Relaxed crystal structures

LiBiP2O7 (C2), relaxed in r2SCAN:
{"group": "C2", "cell": {"a": 6.657, "b": 8.825, "c": 4.62, "beta": 98.97}, "sites": [["Li", "2a", 0, 0, 0], ["Bi", "2a", 0, 0.3834, 0], ["P", "4c", 0.2213, 0.6822, 0.4183], ["O", "2b", 0, 0.6454, 0.5], ["O", "4c", 0.1399, 0.1906, 0.2864], ["O", "4c", 0.2647, 0.5446, 0.2411], ["O", "4c", 0.2146, 0.8296, 0.2448]]}

RbBiP2O7 (Cm), relaxed in r2SCAN:
{"group": "Cm", "cell": {"a": 9.557, "b": 5.818, "c": 7.399, "beta": 119.42}, "sites": [["Rb", "2a", 0, 0, 0], ["Bi", "2a", 0.1653, 0, 0.6116], ["P", "2a", 0.6254, 0, 0.9022], ["P", "2a", 0.7273, 0, 0.3636], ["O", "2a", 0.4522, 0, 0.8527], ["O", "2a", 0.7385, 0, 0.1529], ["O", "2a", 0.9025, 0, 0.5353], ["O", "4b", 0.1398, 0.2815, 0.3634], ["O", "4b", 0.1787, 0.2832, 0.8385]]}

CsBiP2O7 (Cm), relaxed in r2SCAN:
{"group": "Cm", "cell": {"a": 9.957, "b": 5.773, "c": 7.564, "beta": 115.82}, "sites": [["Cs", "2a", 0, 0, 0], ["Bi", "2a", 0.1924, 0, 0.5754], ["P", "2a", 0.6146, 0, 0.8432], ["P", "2a", 0.7722, 0, 0.3139], ["O", "2a", 0.4515, 0, 0.8028], ["O", "2a", 0.7086, 0, 0.0784], ["O", "2a", 0.9403, 0, 0.3847], ["O", "4b", 0.2134, 0.2801, 0.3651], ["O", "4b", 0.1644, 0.2798, 0.7795]]}

KBiP2O7 (P1), relaxed in r2SCAN:
{"group": "P1", "cell": {"a": 5.516, "b": 5.536, "c": 7.358, "alpha": 115.89, "beta": 116.41, "gamma": 62.39}, "sites": [["K", "1a", 0, 0, 0], ["Bi", "1a", 0.1486, 0.1683, 0.6136], ["P", "1a", 0.6265, 0.6331, 0.9109], ["P", "1a", 0.7001, 0.7342, 0.3654], ["O", "1a", 0.6947, 0.7873, 0.1641], ["O", "1a", 0.8747, 0.9123, 0.5554], ["O", "1a", 0.4351, 0.4666, 0.8488], ["O", "1a", 0.4846, 0.8871, 0.8245], ["O", "1a", 0.9197, 0.454, 0.879], ["O", "1a", 0.8421, 0.418, 0.3443], ["O", "1a", 0.3874, 0.8503, 0.36]]}

LiBiP2O7 (P1), relaxed in r2SCAN:
{"group": "P1", "cell": {"a": 5.009, "b": 4.808, "c": 7.046, "alpha": 106.56, "beta": 107.78, "gamma": 61.85}, "sites": [["Li", "1a", 0.06, 0.96, 0.97], ["Bi", "1a", 0.165, 0.1679, 0.497], ["P", "1a", 0.6404, 0.5625, 0.7812], ["P", "1a", 0.7457, 0.7135, 0.2067], ["O", "1a", 0.7781, 0.7468, -0.0072], ["O", "1a", -0.0026, 0.7915, 0.3651], ["O", "1a", 0.3484, 0.5712, 0.8053], ["O", "1a", 0.5975, 0.7446, 0.6206], ["O", "1a", 0.899, 0.2269, 0.7492], ["O", "1a", 0.8131, 0.3674, 0.1957], ["O", "1a", 0.4171, 0.9506, 0.2265]]}

KBiP2O7 (P1), relaxed in r2SCAN:
{"group": "P1", "cell": {"a": 5.22, "b": 5.51, "c": 7.349, "alpha": 110.62, "beta": 109.83, "gamma": 60.97}, "sites": [["K", "1a", 0.04, 0.96, 0.98], ["Bi", "1a", 0.2753, 0.1094, 0.522], ["P", "1a", 0.6822, 0.5198, 0.7897], ["P", "1a", 0.8629, 0.6672, 0.2435], ["O", "1a", 0.8905, 0.5363, 0.0111], ["O", "1a", 0.1077, 0.7757, 0.3308], ["O", "1a", 0.4168, 0.479, 0.7925], ["O", "1a", 0.6026, 0.7949, 0.7385], ["O", "1a", 0.8902, 0.2491, 0.6688], ["O", "1a", 0.9326, 0.4111, 0.3166], ["O", "1a", 0.5504, 0.8975, 0.2519]]}

RbBiP2O7 (P1), relaxed in r2SCAN:
{"group": "P1", "cell": {"a": 5.423, "b": 5.672, "c": 7.377, "alpha": 111.47, "beta": 110.55, "gamma": 60.42}, "sites": [["Rb", "1a", 0.04, 0.96, 0.98], ["Bi", "1a", 0.2703, 0.1161, 0.5375], ["P", "1a", 0.6748, 0.5302, 0.8054], ["P", "1a", 0.8638, 0.6811, 0.2633], ["O", "1a", 0.8752, 0.5548, 0.028], ["O", "1a", 0.0841, 0.8061, 0.3411], ["O", "1a", 0.4462, 0.4493, 0.8046], ["O", "1a", 0.5537, 0.8128, 0.7615], ["O", "1a", 0.8907, 0.29, 0.682], ["O", "1a", 0.9631, 0.4265, 0.3401], ["O", "1a", 0.5575, 0.892, 0.2803]]}

KBiP2O7 (P21/c), relaxed in r2SCAN:
{"group": "P2_1/c", "cell": {"a": 7.691, "b": 10.959, "c": 8.735, "beta": 112.1}, "sites": [["K", "4e", 0.1613, 0.3311, 0.0803], ["Bi", "4e", 0.252, 0.5876, 0.7627], ["P", "4e", 0.4537, 0.63, 0.2489], ["P", "4e", 0.1229, 0.6173, 0.3338], ["O", "4e", 0.3408, 0.5983, 0.3692], ["O", "4e", 0.4594, 0.7691, 0.2388], ["O", "4e", 0.3541, 0.5645, 0.087], ["O", "4e", 0.6523, 0.5837, 0.3425], ["O", "4e", 0.1004, 0.6185, 0.4991], ["O", "4e", 0.0627, 0.7405, 0.2484], ["O", "4e", 0.0133, 0.5139, 0.2227]]}

KBiP2O7 (Cmcm), relaxed in r2SCAN:
{"group": "Cmcm", "cell": {"a": 5.824, "b": 9.189, "c": 12.417}, "sites": [["K", "4c", 0, 0.2966, 0.25], ["Bi", "4a", 0, 0, 0], ["P", "8f", 0, 0.3628, 0.6325], ["O", "4c", 0, 0.7187, 0.25], ["O", "8f", 0, 0.2418, 0.5507], ["O", "16h", 0.2169, 0.4552, 0.6311]]}
